Relaxed structures from a DFT study of the coincidence interface of Si-terminated CoSi2(111) with Al-terminated α-Al2O3(0001)

They can include metastable forms and reference structures, such as a clean host or a free molecule. Learned potentials proposed many of the starting structures, and made any amorphous part.

A slab (Al32Co21O48Si42), relaxed in r2SCAN with the first 143 atoms held:
143
Lattice="9.3964 3.255 0 -7.5171 6.51 0 0 0 30.4403" pbc="T T F"
Si -3.793 3.444 7.12
Si -5.682 6.696 7.107
Si -0.057 3.442 7.119
Si 3.725 3.44 7.129
Si 7.483 3.441 7.128
Si -1.926 6.707 7.096
Si 1.847 6.711 7.108
Co -1.924 2.358 7.804
Co 1.828 2.354 7.771
Co 5.608 2.361 7.788
Co -3.809 5.616 7.759
Co -0.044 5.622 7.75
Co 3.728 5.616 7.787
Co 1.85 8.871 7.788
Si -1.929 4.542 8.529
Si 1.837 4.531 8.495
Si -3.797 7.784 8.531
Si -0.046 1.269 8.555
Si 5.596 4.527 8.559
Si -0.029 7.786 8.557
Si 3.725 7.783 8.569
Si -3.81 5.641 10.047
Si -0.048 5.633 10.02
Si 1.811 2.333 10.051
Si -1.951 2.386 10.075
Si 5.633 2.361 10.067
Si 3.715 5.597 10.06
Si 1.867 8.846 10.071
Co 3.715 1.304 10.834
Co 1.8 4.51 10.795
Co -1.929 4.595 10.848
Co -0.083 1.253 10.889
Co 5.595 4.531 10.909
Co 0.013 7.759 10.886
Co 3.752 7.76 10.903
Si -0.099 3.425 11.493
Si 7.457 3.409 11.645
Si 3.686 3.466 11.565
Si 1.911 6.645 11.606
Si -5.67 6.698 11.59
Si -1.923 6.789 11.612
Si -3.754 3.454 11.664
Si 1.537 4.4 13.033
Si 3.67 1.408 13.113
Si -1.907 4.815 13.103
Si 0.195 7.585 13.143
Si -0.13 1.115 13.205
Si 5.632 4.581 13.212
Si 3.866 7.697 13.226
Co -0.382 3.331 13.811
Co 3.489 3.753 13.869
Co -5.64 6.683 13.855
Co 7.381 3.165 13.965
Co -3.47 3.467 14.037
Co 2.081 6.373 13.963
Co -1.853 6.994 13.974
Si 1.693 2.357 14.454
Si -3.71 5.707 14.536
Si 1.945 8.71 14.513
Si 5.25 2.601 14.585
Si -0.052 5.558 14.592
Si -1.919 1.999 14.95
Si 4.052 5.707 14.962
Al -3.456 3.454 16.486
O -2.092 2.233 16.684
O 4.373 5.738 16.673
Al 1.131 4.927 16.877
Al -7.336 6.383 16.904
Al -2.606 8.012 16.877
O 2.385 3.732 17.247
O 0.558 1.573 17.26
O 5.296 3.177 17.336
O -0.462 4.351 17.337
O -3.211 4.931 17.331
O -4.251 7.568 17.312
O -6.066 5.258 17.391
O 1.544 6.547 17.409
O -1.349 6.908 17.364
O 0.421 9.193 17.405
Al -0.686 2.682 18.032
Al 3.976 4.253 18.014
Al -4.527 5.933 18.125
Al 0.173 7.521 18.131
Al 2.073 2.12 18.366
Al -1.684 5.375 18.425
Al 6.737 3.582 18.545
Al 2.892 7.126 18.615
O 5.422 4.838 19.212
O -1.103 1.188 19.319
O -1.93 3.619 19.293
O 2.861 5.33 19.316
O 3.648 2.818 19.369
O 0.687 3.147 19.36
O -4.83 4.381 19.385
O -0.101 6.046 19.432
O -3.099 6.41 19.423
O -5.684 6.918 19.404
O 1.585 8.085 19.485
O -1.003 8.506 19.466
Al -3.579 3.195 20.169
Al 1.104 4.815 20.213
Al -7.348 6.507 20.248
Al -2.688 8.075 20.246
Al -0.79 2.673 20.62
Al 3.909 4.291 20.627
Al -4.531 5.916 20.675
Al 0.151 7.538 20.711
O 0.409 1.466 21.52
O -2.42 2.219 21.5
O 5.123 3.116 21.528
O 2.275 3.862 21.502
O -0.35 4.299 21.522
O -3.323 4.712 21.527
O 4.371 5.909 21.508
O -6.169 5.474 21.565
O 1.386 6.343 21.551
O -1.487 7.093 21.587
O -4.106 7.572 21.553
O 0.583 9.208 21.572
Al 2.041 2.121 22.539
Al 6.741 3.751 22.549
Al -1.725 5.375 22.548
Al 2.977 7.002 22.553
Al -3.592 3.207 22.798
Al 1.107 4.843 22.826
Al -7.371 6.457 22.854
Al -2.661 8.08 22.858
O -1.145 0.994 23.626
O 3.551 2.617 23.609
Al -0.772 2.673 23.607
O 0.871 3.192 23.595
O -2.053 3.822 23.6
Al 3.939 4.296 23.598
O 5.576 4.825 23.605
O 2.656 5.445 23.609
Al -4.557 5.912 23.637
O -0.202 5.857 23.625
O -2.915 6.434 23.635
O -5.823 7.084 23.623
O 4.493 7.479 23.604
O 1.791 8.066 23.638
O -1.125 8.709 23.642
Al 0.147 7.545 23.672

A slab (Al32Co21O48Si42), relaxed in r2SCAN with the first 143 atoms held:
143
Lattice="9.3964 3.255 0 -7.5171 6.51 0 0 0 30.4403" pbc="T T F"
Si 0.004 0.004 7.24
Si 3.765 6.514 7.204
Si -1.874 3.247 7.208
Si 1.881 3.262 7.204
Si 5.64 3.257 7.204
Si -3.767 6.519 7.208
Si 0.013 6.522 7.208
Co -1.876 5.429 7.835
Co 0.003 2.168 7.894
Co 3.753 2.178 7.859
Co -5.64 5.434 7.894
Co 1.89 5.435 7.859
Co 5.643 5.42 7.859
Co 0.01 8.687 7.894
Si 1.886 1.093 8.648
Si -3.754 4.339 8.606
Si 0.007 4.348 8.606
Si 7.516 4.345 8.648
Si -1.881 7.601 8.606
Si 1.885 7.595 8.648
Si 3.762 4.344 8.663
Si 3.757 2.194 10.148
Si -1.876 5.429 10.122
Si 1.902 5.424 10.148
Si 5.627 5.415 10.148
Si 0 2.168 10.178
Si -5.639 5.435 10.178
Si 0.011 8.685 10.178
Co -3.752 4.336 10.897
Co 0.01 4.351 10.897
Co -1.885 7.601 10.897
Co 1.889 1.102 10.97
Co 3.762 4.344 10.984
Co 7.506 4.343 10.97
Co 1.891 7.588 10.97
Si -1.861 3.267 11.644
Si -3.756 6.498 11.644
Si -0.01 6.523 11.644
Si 0.004 0.004 11.716
Si 5.644 3.243 11.731
Si 1.867 3.265 11.731
Si 3.775 6.526 11.731
Si -3.691 4.306 13.168
Si 0.005 4.42 13.168
Si -1.941 7.563 13.168
Si 1.824 1.116 13.303
Si 3.762 4.344 13.265
Si 7.527 4.28 13.303
Si 1.936 7.637 13.303
Co -1.776 3.242 13.926
Co -3.82 6.437 13.926
Co -0.031 6.609 13.926
Co 0.004 0.004 14.037
Co 5.633 3.17 14.043
Co 1.81 3.311 14.043
Co 3.843 6.552 14.043
Si 3.709 2.12 14.526
Si -1.876 5.429 14.54
Si 5.715 5.41 14.526
Si 1.863 5.503 14.526
Si 0.019 2.135 14.908
Si -5.676 5.436 14.908
Si 0.03 8.718 14.908
Al 0.004 0.004 16.413
O 0.046 1.779 16.698
O -5.999 5.59 16.698
O 0.325 8.919 16.698
Al 4.718 1.713 16.82
Al 1.006 4.832 16.82
Al 5.563 6.487 16.82
O -0.657 4.382 17.258
O -3.392 4.897 17.258
O -1.579 7.009 17.258
O 3.115 1.201 17.361
O 5.1 3.333 17.4
O 2.218 3.692 17.4
O 6.808 5.355 17.361
O 3.969 6.008 17.4
O 1.363 6.477 17.361
Al -1.006 2.74 17.994
Al -4.64 6.021 17.994
Al 0.018 7.527 17.994
Al 3.762 4.344 18.105
Al -1.876 5.429 18.325
Al 2.043 2.225 18.539
Al 6.457 3.915 18.539
Al 2.787 6.893 18.539
O -1.206 1.16 19.212
O -5.909 6.984 19.212
O 1.487 8.145 19.212
O 0.499 3.142 19.308
O -5.044 4.517 19.308
O -1.082 8.63 19.308
O -2.077 3.711 19.356
O -0.287 6.115 19.356
O -3.264 6.463 19.356
O 3.521 2.854 19.463
O 5.174 4.881 19.463
O 2.592 5.299 19.463
Al 0.004 0.004 20.119
Al -3.75 3.304 20.197
Al 0.902 4.869 20.197
Al -2.779 8.116 20.197
Al -0.933 2.714 20.594
Al -4.698 5.971 20.594
Al 0.004 7.603 20.594
Al 3.762 4.344 20.698
O 0.256 1.511 21.46
O -2.555 2.261 21.504
O 4.993 3.143 21.546
O 2.106 3.88 21.546
O -0.49 4.355 21.484
O -3.499 4.767 21.484
O -6.335 5.543 21.46
O 4.188 6.011 21.546
O 1.208 6.425 21.504
O -1.638 7.166 21.484
O -4.28 7.602 21.504
O 0.452 9.235 21.46
Al 1.879 2.175 22.516
Al 6.582 3.798 22.516
Al -1.876 5.429 22.5
Al 2.825 7.06 22.516
Al 0.004 0.004 22.748
Al 4.712 1.644 22.81
Al 0.949 4.872 22.81
Al 5.626 6.517 22.81
O 1.535 0.628 23.561
O 6.267 2.237 23.586
Al -0.955 2.705 23.566
O 3.4 2.659 23.605
O 0.685 3.229 23.586
O -2.217 3.88 23.567
O 8.095 4.274 23.561
O 5.403 4.874 23.605
O 2.483 5.5 23.605
O -0.364 5.909 23.567
Al -4.696 5.994 23.566
O -3.047 6.499 23.567
Al 0.023 7.589 23.566
O 4.334 7.567 23.586
O 1.657 8.132 23.561
Al 3.762 4.344 23.66

A slab (Al32Co21O48Si42), relaxed in r2SCAN with the first 143 atoms held:
143
Lattice="9.3964 3.255 0 -7.5171 6.51 0 0 0 30.4403" pbc="T T F"
Si 1.873 1.074 7.262
Si -3.748 4.354 7.263
Si 3.76 4.345 7.235
Si -0.011 4.349 7.263
Si 7.537 4.346 7.262
Si -1.875 7.588 7.263
Si 1.871 7.615 7.262
Co 0.001 0.005 7.929
Co -1.869 3.265 7.944
Co 1.877 3.255 7.895
Co 5.646 3.259 7.895
Co -3.758 6.505 7.944
Co -0.007 6.521 7.944
Co 3.758 6.521 7.895
Si 3.76 2.176 8.645
Si 1.881 5.43 8.645
Si 5.639 5.43 8.645
Si 0.007 2.175 8.724
Si -5.639 5.426 8.724
Si -1.878 5.43 8.729
Si -0.001 8.689 8.724
Si 0.001 0.005 10.221
Si -1.836 3.273 10.228
Si 1.869 3.255 10.178
Si 5.649 3.252 10.178
Si -3.767 6.473 10.228
Si -0.031 6.545 10.228
Si 3.762 6.527 10.178
Co 3.758 2.145 10.942
Co 1.856 5.447 10.942
Co 5.666 5.443 10.942
Co 0.03 2.18 11.049
Co -5.646 5.403 11.049
Co -0.017 8.707 11.049
Co -1.878 5.43 11.058
Si 3.76 4.345 11.548
Si 1.904 1.065 11.783
Si -3.738 4.345 11.822
Si -0.008 4.361 11.822
Si 7.529 4.378 11.783
Si -1.887 7.583 11.822
Si 1.847 7.592 11.783
Si 3.767 2.155 13.215
Si 1.86 5.434 13.215
Si 5.653 5.446 13.215
Si 0.07 2.213 13.331
Si -5.637 5.352 13.331
Si -0.066 8.725 13.331
Si -1.878 5.43 13.394
Co 3.76 4.345 13.76
Co 2.02 1.003 14.115
Co 7.525 4.509 14.115
Co 1.735 7.523 14.115
Co -3.758 4.258 14.182
Co 0.077 4.388 14.182
Co -1.953 7.644 14.182
Si 0.001 0.005 14.466
Si 1.974 3.251 14.568
Si 5.601 3.346 14.568
Si 3.705 6.439 14.568
Si -1.789 3.488 15.109
Si -3.604 6.325 15.109
Si -0.24 6.478 15.109
Al 4.864 1.802 16.65
Al 1.006 4.661 16.65
Al 5.41 6.572 16.65
O -2.178 3.814 16.849
O -0.328 5.978 16.849
O -3.127 6.498 16.849
Al 0.001 0.005 16.917
O 3.504 2.758 17.265
O 5.263 4.917 17.265
O 2.513 5.36 17.265
O -1.233 1.182 17.373
O 6.403 2.221 17.363
O 0.599 3.119 17.363
O -5.118 4.44 17.363
O -5.879 6.996 17.373
O 1.479 8.113 17.373
Al -1.878 5.43 17.929
Al 1.979 2.132 18.073
Al 6.567 3.909 18.073
Al 2.734 6.994 18.073
Al 3.76 4.345 18.367
Al -0.806 2.607 18.513
Al -4.858 5.914 18.513
Al 0.031 7.769 18.513
O -0.748 4.439 19.19
O -3.301 4.947 19.19
O -1.585 6.904 19.19
O 3.071 1.13 19.349
O 6.889 5.356 19.349
O 1.32 6.549 19.349
O 5.152 3.342 19.368
O 2.195 3.642 19.368
O 3.933 6.052 19.368
O 0.467 1.637 19.466
O 7.751 2.847 19.466
O 3.061 8.551 19.466
Al 4.704 1.645 20.156
Al 0.95 4.878 20.156
Al 5.627 6.512 20.156
Al 0.001 0.005 20.295
Al 1.889 2.178 20.649
Al 6.573 3.808 20.649
Al -1.878 5.43 20.553
Al 2.819 7.049 20.649
O 6.144 2.14 21.489
O 3.532 2.611 21.505
O 0.659 3.383 21.489
O -2.316 3.813 21.451
O 5.375 5.014 21.505
O 2.373 5.409 21.505
O -0.258 5.859 21.451
O -3.059 6.618 21.451
O 4.478 7.512 21.489
O 1.462 0.534 21.578
O 8.209 4.26 21.578
O 1.609 8.241 21.578
Al -0.936 2.718 22.524
Al 3.76 4.345 22.504
Al -4.698 5.97 22.524
Al 0 7.602 22.524
Al 4.713 1.639 22.777
Al -3.77 3.268 22.777
Al 0.94 4.872 22.777
Al 0.001 0.005 22.886
Al -1.878 5.43 23.518
O 0.249 1.66 23.633
Al 1.9 2.157 23.618
O -2.46 2.261 23.586
O 4.95 3.287 23.569
O 2.249 3.843 23.569
Al 6.585 3.828 23.618
O -0.606 4.27 23.56
O -3.518 4.909 23.56
O -6.206 5.473 23.633
O 4.081 5.905 23.569
O 1.158 6.51 23.586
O -1.509 7.111 23.56
Al 2.795 7.05 23.618
O -4.331 7.519 23.586
O 0.324 9.156 23.633

A slab (Al32Co22O48Si44), relaxed in r2SCAN with the first 146 atoms held:
146
Lattice="9.3964 3.255 0 -7.5171 6.51 0 0 0 30.4403" pbc="T T F"
Si 0.131 0.72 6.651
Si 3.889 7.238 6.68
Si 0.13 7.226 6.642
Si -1.747 3.965 6.669
Si 2.007 3.977 6.664
Si 5.753 3.968 6.676
Si -3.635 7.231 6.671
Co 0.135 2.888 7.326
Co 3.874 2.881 7.347
Co 7.641 2.888 7.298
Co -1.75 6.138 7.313
Co 5.765 6.134 7.348
Co 2.013 6.154 7.319
Co -5.513 6.157 7.352
Si -1.744 1.797 8.118
Si -3.63 5.058 8.092
Si 0.136 5.063 8.123
Si 3.879 5.055 8.123
Si -1.75 8.308 8.11
Si 2 8.321 8.13
Si 2.002 1.808 8.165
Si 0.143 2.9 9.611
Si 3.875 2.875 9.63
Si 7.637 2.881 9.583
Si -1.74 6.134 9.593
Si 5.775 6.124 9.624
Si -5.521 6.155 9.631
Si 2.007 6.16 9.606
Co -1.719 1.786 10.427
Co -3.626 5.048 10.396
Co 3.87 5.045 10.434
Co 0.143 5.072 10.428
Co -1.754 8.292 10.418
Co 1.988 8.339 10.442
Co 1.997 1.812 10.508
Si 5.77 3.968 11.124
Si -1.732 3.963 11.168
Si -3.637 7.236 11.207
Si 0.133 7.232 11.207
Si 3.867 7.221 11.165
Si 0.139 0.722 11.278
Si 1.999 3.979 11.259
Si -3.631 5.101 12.609
Si -1.693 1.805 12.697
Si 3.898 5.044 12.7
Si 0.118 5.054 12.68
Si -1.771 8.298 12.671
Si 2.037 8.332 12.704
Si 1.983 1.797 12.8
Co 5.843 3.941 13.445
Co -1.762 3.926 13.471
Co 3.902 7.238 13.46
Co -3.591 7.243 13.589
Co 1.95 4.027 13.661
Co 0.12 7.253 13.658
Co 0.162 0.686 13.777
Si 7.671 2.93 14.043
Si -1.722 6.06 14.062
Si 2.057 6.177 14.056
Si 0.101 2.898 14.194
Si 3.824 2.89 14.185
Si -5.486 6.111 14.247
Si 5.726 6.118 14.246
Co -3.581 5.052 14.898
Si 5.309 4.03 15.543
Si 0.005 7.457 15.766
Al -3.175 7.467 15.975
Al 0.855 4.608 16.404
Al -7.3 6.546 16.366
Al 5.603 6.527 16.717
O -1.456 7.325 16.72
O 0.495 8.843 16.74
O 0.884 6.432 16.81
O 3.071 1.084 17.171
O 0.373 1.611 17.213
O 5.154 3.615 17.15
O 2.155 3.747 17.229
O -0.722 4.325 17.225
O -3.379 4.989 17.163
O 6.892 5.406 17.318
O 3.975 6.085 17.317
O 3.155 8.637 17.261
Al -0.886 2.664 17.962
Al 3.63 4.426 18.006
Al -4.698 6.015 18.016
Al -0.03 7.655 18.14
Al 1.902 2.168 18.231
Al -1.881 5.274 18.412
Al 2.965 7.17 18.431
Al 6.468 4.035 18.532
O 6.374 2.208 19.178
O 3.515 2.924 19.247
O -0.344 6.166 19.227
O -3.183 6.495 19.243
O 1.428 8.093 19.245
O -1.249 1.209 19.3
O 0.472 3.222 19.306
O 2.558 5.434 19.285
O -5.808 7.008 19.319
O -2.123 3.732 19.378
O -4.934 4.545 19.358
O 5.166 4.946 19.412
Al 4.703 1.674 20.038
Al 0.026 0.054 20.102
Al 0.937 4.896 20.082
Al -3.758 3.332 20.225
Al -0.927 2.761 20.566
Al 3.765 4.389 20.591
Al -4.685 6.041 20.585
Al 0.031 7.631 20.653
O 3.284 1.166 21.417
O 0.268 1.555 21.45
O 7.968 2.766 21.435
O 4.992 3.201 21.45
O 2.124 3.942 21.431
O -0.503 4.422 21.445
O -6.341 5.56 21.449
O 1.208 6.434 21.442
O -1.626 7.222 21.409
O -2.557 2.317 21.512
O -3.489 4.84 21.501
O 4.187 6.047 21.509
Al 1.889 2.225 22.437
Al 6.586 3.85 22.478
Al -1.872 5.479 22.467
Al 2.832 7.102 22.481
Al 0.015 0.045 22.73
Al 4.713 1.693 22.695
Al 0.942 4.935 22.722
Al -3.752 3.308 22.82
O 1.567 0.666 23.508
O 6.252 2.291 23.529
O 3.401 2.709 23.506
Al -0.934 2.751 23.51
O 0.705 3.286 23.506
O 8.107 4.317 23.539
O 2.477 5.545 23.538
O -0.358 5.972 23.529
O -3.035 6.566 23.518
O 1.647 8.169 23.54
O -2.197 3.929 23.564
Al 3.759 4.392 23.558
O 5.403 4.91 23.575
Al -4.67 6.026 23.557
Al 0.008 7.65 23.621
O 4.339 7.601 23.581

A slab (Al32Co20O48Si40), relaxed in r2SCAN with the first 140 atoms held:
140
Lattice="9.3964 3.255 0 -7.5171 6.51 0 0 0 30.4403" pbc="T T F"
Si 1.394 1.415 7.763
Si -4.233 4.611 7.813
Si -0.477 4.65 7.815
Si 3.323 4.661 7.839
Si 7.062 4.655 7.827
Si -2.305 7.923 7.808
Si 1.432 7.917 7.837
Co 1.41 3.594 8.444
Co -4.225 6.815 8.372
Co -2.352 3.547 8.498
Co 5.206 3.578 8.545
Co 8.942 3.579 8.474
Co -0.434 6.834 8.51
Co 3.295 6.806 8.554
Si 3.294 2.473 9.108
Si -2.345 5.741 9.129
Si -0.454 2.489 9.235
Si -6.092 5.746 9.201
Si 7.08 2.49 9.262
Si 1.42 5.735 9.292
Si 5.177 5.736 9.309
Si -4.207 6.801 10.628
Si 1.416 3.563 10.687
Si 8.943 3.588 10.729
Si -2.336 3.534 10.752
Si 5.225 3.582 10.802
Si 3.299 6.813 10.803
Si -0.429 6.861 10.772
Co 3.32 2.428 11.392
Co -2.332 5.75 11.425
Co -6.087 5.75 11.549
Co -0.403 2.477 11.614
Co 7.114 2.532 11.664
Co 1.406 5.71 11.727
Co 5.161 5.767 11.766
Si 1.452 1.353 12.091
Si 3.282 4.533 12.085
Si -0.514 4.643 12.08
Si -4.192 4.74 12.114
Si -2.337 7.907 12.177
Si 1.459 7.935 12.154
Si 7.112 4.73 12.259
Si 2.943 2.236 13.713
Si -2.147 5.799 13.703
Si 6.641 2.878 13.906
Si -5.942 5.552 13.94
Si 0.42 2.718 13.983
Si 4.128 5.904 13.953
Si 1.525 6.469 14.076
Co 2.436 4.424 14.174
Co -0.081 4.901 14.249
Co -3.921 4.369 14.315
Co 6.232 5.195 14.293
Co 1.193 8.675 14.342
Co -2.582 7.993 14.479
Si 4.532 3.713 14.857
Si -1.21 1.192 15.086
Si -1.852 3.723 15.079
Si -0.533 7.045 15.226
Si -3.927 6.36 15.287
Al 0.994 4.758 16.502
Al 2.031 9.452 16.538
Al 5.424 6.451 16.555
Al 4.735 1.736 16.769
O -2.153 3.822 16.887
O 8.192 4.292 16.905
O -0.409 6.154 16.904
O -3.314 6.428 17.033
O 0.56 3.177 17.224
O 5.215 4.799 17.217
O -5.888 6.94 17.191
O 3.416 2.748 17.314
O 2.491 5.32 17.27
O 4.292 7.595 17.277
O 1.498 8.009 17.34
O -1.165 8.66 17.324
Al -1.914 5.428 17.934
Al 1.857 2.095 17.982
Al 6.58 3.823 17.989
Al 2.762 6.932 18.044
Al -0.832 2.718 18.377
Al 3.698 4.295 18.373
Al -4.816 5.878 18.397
Al 0.018 7.663 18.411
O 6.936 5.331 19.135
O -0.749 4.449 19.158
O -3.316 4.89 19.192
O -1.635 6.882 19.198
O 3.008 1.099 19.292
O 0.417 1.627 19.273
O 7.741 2.843 19.308
O 5.141 3.293 19.331
O 2.136 3.62 19.348
O 3.934 6.007 19.329
O 1.315 6.521 19.333
O 3.082 8.519 19.37
Al 0.928 4.861 20.114
Al 5.639 6.469 20.072
Al -2.854 8.112 20.114
Al 1.874 9.751 20.146
Al -1.905 5.404 20.533
Al 1.87 2.155 20.565
Al 6.564 3.729 20.581
Al 2.808 7.032 20.591
O 3.515 2.58 21.447
O 0.629 3.34 21.433
O -2.322 3.755 21.379
O 5.396 4.984 21.402
O -0.276 5.828 21.421
O -3.096 6.591 21.414
O 4.461 7.48 21.44
O -1.377 8.603 21.435
O 1.425 0.518 21.465
O 8.195 4.225 21.453
O 2.366 5.384 21.469
O 1.588 8.221 21.482
Al -0.952 2.682 22.44
Al 3.739 4.309 22.443
Al -4.71 5.934 22.447
Al -0.016 7.566 22.46
Al 0.922 4.843 22.733
Al 5.623 6.488 22.698
Al -2.827 8.109 22.729
Al 1.862 9.732 22.761
O 0.219 1.614 23.539
Al 1.865 2.122 23.535
O -2.47 2.218 23.509
O 4.935 3.254 23.501
O 2.228 3.806 23.514
O -0.622 4.233 23.516
O -3.522 4.87 23.499
O -6.221 5.442 23.531
Al -1.887 5.398 23.528
O 4.085 5.861 23.499
O 1.152 6.488 23.53
Al 2.798 7.013 23.525
O -1.529 7.081 23.522
O -4.365 7.484 23.52
O 0.313 9.127 23.543
Al 6.571 3.79 23.558

A slab (Al32Co21O48Si42), relaxed in r2SCAN with the first 143 atoms held:
143
Lattice="9.3964 3.255 0 -7.5171 6.51 0 0 0 30.4403" pbc="T T F"
Si -6.865 6.475 7.147
Si 4.407 6.465 7.139
Si -3.096 6.48 7.144
Si -1.225 3.218 7.176
Si 2.539 3.211 7.153
Si 6.288 3.215 7.166
Si 0.657 6.484 7.167
Co 0.655 2.134 7.824
Co 4.41 2.127 7.816
Co -4.979 5.393 7.779
Co -1.221 5.398 7.831
Co 2.527 5.381 7.819
Co 6.289 5.382 7.826
Co 0.662 8.646 7.84
Si 2.533 1.039 8.59
Si -3.112 4.306 8.557
Si 0.65 4.305 8.579
Si 4.406 4.294 8.587
Si 8.174 4.304 8.58
Si -1.225 7.57 8.587
Si 2.552 7.56 8.574
Si 0.649 2.141 10.09
Si 4.382 2.127 10.098
Si -4.965 5.384 10.067
Si -1.23 5.432 10.107
Si 2.539 5.38 10.085
Si 6.275 5.358 10.095
Si 0.704 8.65 10.105
Co 2.496 1.026 10.926
Co -3.093 4.296 10.861
Co 0.641 4.329 10.921
Co 4.376 4.282 10.92
Co 8.179 4.294 10.929
Co 2.6 7.528 10.893
Co -1.221 7.617 10.915
Si -1.25 3.218 11.52
Si 2.485 3.178 11.607
Si -3.106 6.467 11.598
Si 0.663 6.573 11.576
Si 6.28 3.264 11.658
Si -6.873 6.421 11.702
Si 4.506 6.436 11.658
Si 0.765 4.72 13.137
Si 2.81 7.415 13.148
Si 2.411 0.959 13.244
Si 4.138 4.248 13.175
Si -2.918 4.262 13.166
Si 8.217 4.262 13.226
Si -1.274 7.762 13.225
Co -0.79 3.275 13.772
Co -3.097 6.468 13.849
Co 2.16 3.176 13.927
Co 0.769 6.866 13.922
Co 6.121 3.55 13.992
Co -6.997 6.186 14.085
Co 4.747 6.268 14.087
Si -1.128 5.54 14.445
Si 4.248 2.156 14.493
Si -4.904 5.263 14.55
Si 2.569 5.44 14.662
Si 0.58 1.835 14.918
Si -2.562 2.313 14.851
Si 0.293 8.872 14.937
Al -7.187 6.291 16.483
O -2.432 2.524 16.562
Al -3.988 3.581 16.576
O 0.243 1.639 16.656
O 0.479 8.952 16.684
Al 1.195 4.893 16.789
Al 4.777 1.731 16.869
O -0.483 4.425 17.188
O -3.32 5.041 17.298
O -1.47 7.062 17.294
O 3.161 1.207 17.405
O 2.357 3.72 17.411
O -6.067 5.351 17.38
O 4.116 6.042 17.418
O 1.474 6.519 17.375
O 5.263 3.368 17.458
Al -0.918 2.76 17.811
Al 0.138 7.527 18.008
Al 3.885 4.414 18.124
Al -4.569 6.062 18.143
Al -1.773 5.466 18.296
Al 2.936 7.078 18.456
Al 2.141 2.262 18.583
Al 6.475 3.74 18.775
O -1.237 1.185 19.001
O -2 3.682 19.214
O 0.581 3.152 19.272
O 1.488 8.168 19.301
O -4.889 4.522 19.45
O -0.204 6.116 19.358
O -3.173 6.5 19.429
O -5.79 7.052 19.369
O -1.053 8.583 19.42
O 3.63 2.885 19.495
O 5.296 4.91 19.473
O 2.716 5.36 19.452
Al 0.084 0.03 20.139
Al -3.639 3.34 20.197
Al 1.023 4.916 20.17
Al -2.733 8.107 20.281
Al -0.84 2.791 20.533
Al 0.094 7.605 20.628
Al 3.837 4.393 20.711
Al -4.616 5.983 20.677
O 0.28 1.533 21.419
O -2.447 2.316 21.468
O 2.193 3.907 21.539
O -0.411 4.381 21.458
O -3.38 4.799 21.534
O -6.273 5.558 21.51
O 1.293 6.433 21.52
O 0.508 9.281 21.471
O 5.076 3.186 21.59
O 4.278 6.024 21.593
O -1.552 7.178 21.56
O -4.183 7.639 21.571
Al 1.981 2.218 22.541
Al 6.667 3.824 22.545
Al -1.801 5.463 22.535
Al 2.904 7.09 22.537
Al 0.071 0.026 22.758
Al -3.684 3.311 22.827
Al 1.036 4.907 22.799
Al 4.795 1.675 22.881
Al -0.87 2.734 23.496
O 1.602 0.668 23.568
O 6.349 2.27 23.64
O 3.484 2.71 23.642
O 0.77 3.255 23.558
O -2.125 3.908 23.582
O 8.177 4.305 23.564
O -4.982 4.352 23.617
Al 3.866 4.396 23.646
O 5.513 4.918 23.622
O 2.565 5.53 23.615
O -0.277 5.921 23.589
O -2.976 6.534 23.641
Al 0.089 7.605 23.618
O 1.718 8.156 23.58
Al -4.626 6.035 23.65
